Relaxed surfaces of Mn5Al8 (C2/m)

Miller indices refer to the conventional cell with roughly a = 15.4 Å, b = 3.9 Å, c = 12.2 Å, beta = 93.1°. A slab's termination, or an adsorbate's site, needn't be the most stable one. Unless it was free, the lattice is the bulk crystal's, which may come from another functional.

A (40-1) slab (32 Al and 20 Mn atoms, net moment 0.5 μB), relaxed in r2SCAN with the first 13 atoms held:
52
Lattice="3.8681 0 0 1.9341 25.2211 0 0 0 21.7157" pbc="T T F"
Al 1.934 0.013 10.79
Al 3.868 1.957 10.77
Al 1.934 3.923 10.824
Al 1.934 19.385 10.776
Al 3.868 21.342 10.791
Al 1.934 23.292 10.796
Al 3.868 17.478 10.891
Al 3.868 5.812 10.958
Al 1.934 7.778 11.013
Al 3.868 9.723 10.993
Al 1.934 11.665 10.987
Al 3.868 13.615 10.991
Al 1.934 15.572 11.007
Al 1.934 0.018 7.227
Al 3.868 5.81 7.234
Al 1.934 23.255 7.238
Al 3.868 1.994 7.27
Al 1.934 3.981 7.319
Al 3.868 21.283 7.285
Al 1.934 19.356 7.382
Al 3.868 7.881 8.896
Al 3.868 11.668 8.894
Al 3.868 15.484 8.906
Mn 0 0.003 8.999
Mn 1.934 1.95 8.97
Mn 1.934 17.339 9.009
Mn 3.868 19.334 8.999
Mn 3.868 23.286 8.968
Mn 3.868 3.915 9.076
Mn 1.934 5.952 9.053
Mn 1.934 9.786 9.132
Mn 1.934 13.584 9.12
Mn 1.934 21.357 9.054
Mn 0 0.002 12.689
Mn 3.868 3.766 12.704
Mn 1.934 5.776 12.747
Mn 1.934 13.597 12.727
Mn 1.934 21.371 12.668
Mn 3.868 7.799 12.787
Mn 1.934 9.726 12.773
Mn 3.868 11.669 12.822
Mn 3.868 15.622 12.784
Mn 1.934 17.615 12.772
Al 1.934 1.907 12.856
Al 3.868 19.47 12.874
Al 3.868 23.295 12.875
Al 3.868 5.749 14.345
Al 1.934 15.601 14.396
Al 1.934 7.724 14.486
Al 3.868 9.705 14.536
Al 1.934 11.695 14.538
Al 3.868 13.672 14.499

A (40-1) slab with F added as an adsorbate (64 Al, 1 F and 40 Mn atoms, net moment 1.6 μB), relaxed in r2SCAN with the first 66 atoms held:
105
Lattice="7.7362 0 0 1.9341 25.2211 0 0 0 21.7157" pbc="T T F"
Al 1.934 0.018 5.977
Al 5.802 0.018 5.977
Al 3.868 1.994 6.02
Al 7.736 1.994 6.02
Al 3.868 5.81 5.984
Al 7.736 5.81 5.984
Al 3.868 21.283 6.035
Al 7.736 21.283 6.035
Al 1.934 23.255 5.988
Al 5.802 23.255 5.988
Al 1.934 3.981 6.069
Al 5.802 3.981 6.069
Al 1.934 19.356 6.132
Al 5.802 19.356 6.132
Al 3.868 7.881 7.646
Al 7.736 7.881 7.646
Al 3.868 11.668 7.644
Al 7.736 11.668 7.644
Mn 0 0.003 7.749
Mn 3.868 0.003 7.749
Mn 1.934 1.95 7.72
Mn 5.802 1.95 7.72
Al 3.868 15.484 7.656
Al 7.736 15.484 7.656
Mn 3.868 19.334 7.749
Mn 7.736 19.334 7.749
Mn 3.868 23.286 7.718
Mn 7.736 23.286 7.718
Mn 3.868 3.915 7.826
Mn 7.736 3.915 7.826
Mn 1.934 5.952 7.803
Mn 5.802 5.952 7.803
Mn 1.934 17.339 7.759
Mn 5.802 17.339 7.759
Mn 1.934 21.357 7.804
Mn 5.802 21.357 7.804
Mn 1.934 9.786 7.882
Mn 5.802 9.786 7.882
Mn 1.934 13.584 7.87
Mn 5.802 13.584 7.87
Al 1.934 0.013 9.54
Al 5.802 0.013 9.54
Al 3.868 1.957 9.52
Al 7.736 1.957 9.52
Al 1.934 19.385 9.526
Al 5.802 19.385 9.526
Al 3.868 21.342 9.541
Al 7.736 21.342 9.541
Al 1.934 23.292 9.546
Al 5.802 23.292 9.546
Al 1.934 3.923 9.574
Al 5.802 3.923 9.574
Al 3.868 17.478 9.641
Al 7.736 17.478 9.641
Al 3.868 5.812 9.708
Al 7.736 5.812 9.708
Al 3.868 9.723 9.743
Al 7.736 9.723 9.743
Al 1.934 11.665 9.737
Al 5.802 11.665 9.737
Al 3.868 13.615 9.741
Al 7.736 13.615 9.741
Al 1.934 7.778 9.763
Al 5.802 7.778 9.763
Al 1.934 15.572 9.757
Al 5.802 15.572 9.757
Mn 3.868 0.004 11.444
Mn 7.736 0.01 11.444
Mn 3.869 3.783 11.405
Mn 1.934 21.367 11.42
Mn 5.802 21.368 11.42
Mn 7.736 3.765 11.453
Mn 1.959 5.782 11.506
Mn 5.777 5.781 11.506
Mn 7.736 7.81 11.505
Mn 1.933 9.729 11.503
Mn 5.804 9.729 11.504
Mn 1.935 13.596 11.477
Mn 5.8 13.596 11.477
Mn 3.868 15.624 11.535
Mn 7.737 15.622 11.536
Mn 1.932 17.614 11.528
Mn 5.802 17.614 11.527
Al 1.945 1.92 11.614
Al 5.792 1.92 11.614
Mn 3.868 7.752 11.588
Mn 3.869 11.665 11.574
Mn 7.736 11.67 11.563
Al 3.868 19.467 11.627
Al 7.735 19.468 11.627
Al 3.867 23.294 11.627
Al 7.737 23.294 11.626
Al 7.736 5.736 13.058
Al 1.933 15.599 13.148
Al 5.802 15.6 13.148
Al 3.869 5.626 13.245
Al 1.911 7.739 13.179
Al 5.825 7.739 13.18
Al 3.868 13.672 13.246
Al 7.736 13.668 13.245
Al 3.868 9.69 13.267
Al 7.736 9.713 13.264
Al 1.935 11.689 13.283
Al 5.802 11.689 13.284
F 3.866 5.393 14.895

A (40-1) slab with F added as an adsorbate (64 Al, 1 F and 40 Mn atoms, net moment 0.3 μB), relaxed in r2SCAN with the first 64 atoms held:
105
Lattice="7.7362 0 0 1.9341 25.2211 0 0 0 21.7157" pbc="T T F"
Al 3.868 9.705 5.93
Al 7.736 9.705 5.93
Al 1.934 11.695 5.928
Al 5.802 11.695 5.928
Al 1.934 7.724 5.98
Al 5.802 7.724 5.98
Al 3.868 13.672 5.966
Al 7.736 13.672 5.966
Al 3.868 5.749 6.12
Al 7.736 5.749 6.12
Al 1.934 15.601 6.07
Al 5.802 15.601 6.07
Al 1.934 1.907 7.61
Al 5.802 1.907 7.61
Mn 3.868 11.669 7.644
Mn 7.736 11.669 7.644
Al 3.868 19.47 7.591
Al 7.736 19.47 7.591
Al 3.868 23.295 7.591
Al 7.736 23.295 7.591
Mn 1.934 5.776 7.719
Mn 5.802 5.776 7.719
Mn 3.868 7.799 7.679
Mn 7.736 7.799 7.679
Mn 1.934 9.726 7.693
Mn 5.802 9.726 7.693
Mn 1.934 13.597 7.738
Mn 5.802 13.597 7.738
Mn 3.868 15.622 7.682
Mn 7.736 15.622 7.682
Mn 1.934 17.615 7.694
Mn 5.802 17.615 7.694
Mn 0 0.002 7.777
Mn 3.868 0.002 7.777
Mn 3.868 3.766 7.761
Mn 7.736 3.766 7.761
Mn 1.934 21.371 7.798
Mn 5.802 21.371 7.798
Al 3.868 5.812 9.508
Al 7.736 5.812 9.508
Al 1.934 7.778 9.453
Al 5.802 7.778 9.453
Al 3.868 9.723 9.473
Al 7.736 9.723 9.473
Al 1.934 11.665 9.479
Al 5.802 11.665 9.479
Al 3.868 13.615 9.475
Al 7.736 13.615 9.475
Al 1.934 15.572 9.459
Al 5.802 15.572 9.459
Al 1.934 3.923 9.641
Al 5.802 3.923 9.641
Al 3.868 17.478 9.574
Al 7.736 17.478 9.574
Al 1.934 0.013 9.676
Al 5.802 0.013 9.676
Al 3.868 1.957 9.696
Al 7.736 1.957 9.696
Al 1.934 19.385 9.69
Al 5.802 19.385 9.69
Al 3.868 21.342 9.674
Al 7.736 21.342 9.674
Al 1.934 23.292 9.67
Al 5.802 23.292 9.67
Mn 7.735 3.905 11.336
Mn 1.931 9.78 11.339
Mn 5.806 9.78 11.338
Mn 1.935 13.587 11.344
Mn 5.803 13.587 11.345
Mn 0 -0.001 11.446
Mn 1.937 5.966 11.446
Mn 5.8 5.966 11.446
Mn 1.934 21.359 11.413
Mn 5.803 21.355 11.41
Mn 3.868 0.002 11.469
Mn 1.942 1.95 11.479
Mn 5.794 1.95 11.48
Mn 3.867 3.955 11.471
Al 3.869 7.869 11.483
Mn 1.934 17.338 11.463
Mn 5.802 17.339 11.46
Mn 3.867 19.335 11.466
Mn 7.737 19.335 11.466
Mn 3.869 23.284 11.496
Mn 7.736 23.285 11.497
Al 7.737 7.875 11.57
Al 3.868 11.671 11.575
Al 7.736 11.669 11.575
Al 3.869 15.485 11.565
Al 7.736 15.485 11.565
Al 1.881 3.954 13.112
Al 5.853 3.954 13.112
Al 1.934 19.357 13.088
Al 5.802 19.356 13.085
Al 1.934 0.021 13.226
Al 5.805 0.021 13.226
Al 3.868 1.998 13.203
Al 7.736 1.978 13.159
Al 7.735 5.784 13.214
Al 3.868 21.284 13.178
Al 7.736 21.284 13.179
Al 1.934 23.264 13.222
Al 5.802 23.252 13.223
Al 3.868 5.864 13.295
F 3.866 6.377 14.875

A (40-1) slab (64 Al and 40 Mn atoms, net moment 0.9 μB), relaxed in r2SCAN with the first 66 atoms held:
104
Lattice="7.7362 0 0 1.9341 25.2211 0 0 0 21.7157" pbc="T T F"
Al 1.934 0.018 5.977
Al 5.802 0.018 5.977
Al 3.868 1.994 6.02
Al 7.736 1.994 6.02
Al 3.868 5.81 5.984
Al 7.736 5.81 5.984
Al 3.868 21.283 6.035
Al 7.736 21.283 6.035
Al 1.934 23.255 5.988
Al 5.802 23.255 5.988
Al 1.934 3.981 6.069
Al 5.802 3.981 6.069
Al 1.934 19.356 6.132
Al 5.802 19.356 6.132
Al 3.868 7.881 7.646
Al 7.736 7.881 7.646
Al 3.868 11.668 7.644
Al 7.736 11.668 7.644
Mn 0 0.003 7.749
Mn 3.868 0.003 7.749
Mn 1.934 1.95 7.72
Mn 5.802 1.95 7.72
Al 3.868 15.484 7.656
Al 7.736 15.484 7.656
Mn 3.868 19.334 7.749
Mn 7.736 19.334 7.749
Mn 3.868 23.286 7.718
Mn 7.736 23.286 7.718
Mn 3.868 3.915 7.826
Mn 7.736 3.915 7.826
Mn 1.934 5.952 7.803
Mn 5.802 5.952 7.803
Mn 1.934 17.339 7.759
Mn 5.802 17.339 7.759
Mn 1.934 21.357 7.804
Mn 5.802 21.357 7.804
Mn 1.934 9.786 7.882
Mn 5.802 9.786 7.882
Mn 1.934 13.584 7.87
Mn 5.802 13.584 7.87
Al 1.934 0.013 9.54
Al 5.802 0.013 9.54
Al 3.868 1.957 9.52
Al 7.736 1.957 9.52
Al 1.934 19.385 9.526
Al 5.802 19.385 9.526
Al 3.868 21.342 9.541
Al 7.736 21.342 9.541
Al 1.934 23.292 9.546
Al 5.802 23.292 9.546
Al 1.934 3.923 9.574
Al 5.802 3.923 9.574
Al 3.868 17.478 9.641
Al 7.736 17.478 9.641
Al 3.868 5.812 9.708
Al 7.736 5.812 9.708
Al 3.868 9.723 9.743
Al 7.736 9.723 9.743
Al 1.934 11.665 9.737
Al 5.802 11.665 9.737
Al 3.868 13.615 9.741
Al 7.736 13.615 9.741
Al 1.934 7.778 9.763
Al 5.802 7.778 9.763
Al 1.934 15.572 9.757
Al 5.802 15.572 9.757
Mn 0 0 11.442
Mn 3.868 0.001 11.439
Mn 1.934 21.368 11.418
Mn 5.802 21.366 11.419
Mn 3.868 3.766 11.457
Mn 7.736 3.769 11.454
Mn 1.934 5.779 11.496
Mn 5.802 5.779 11.496
Mn 3.868 7.801 11.536
Mn 7.736 7.798 11.54
Mn 1.934 9.725 11.525
Mn 5.802 9.724 11.525
Mn 1.933 13.598 11.474
Mn 5.802 13.598 11.474
Mn 3.868 15.623 11.535
Mn 7.736 15.623 11.535
Mn 1.933 17.614 11.527
Mn 5.801 17.615 11.527
Al 1.933 1.904 11.609
Al 5.803 1.904 11.61
Mn 3.868 11.669 11.57
Mn 7.736 11.668 11.571
Al 3.867 19.469 11.627
Al 7.736 19.469 11.627
Al 3.868 23.292 11.628
Al 7.736 23.292 11.628
Al 3.869 5.749 13.091
Al 7.737 5.749 13.099
Al 1.933 15.6 13.148
Al 5.801 15.601 13.147
Al 1.936 7.722 13.243
Al 5.799 7.722 13.243
Al 3.868 13.672 13.248
Al 7.736 13.672 13.248
Al 3.867 9.708 13.284
Al 7.736 9.705 13.283
Al 1.934 11.697 13.285
Al 5.802 11.697 13.285
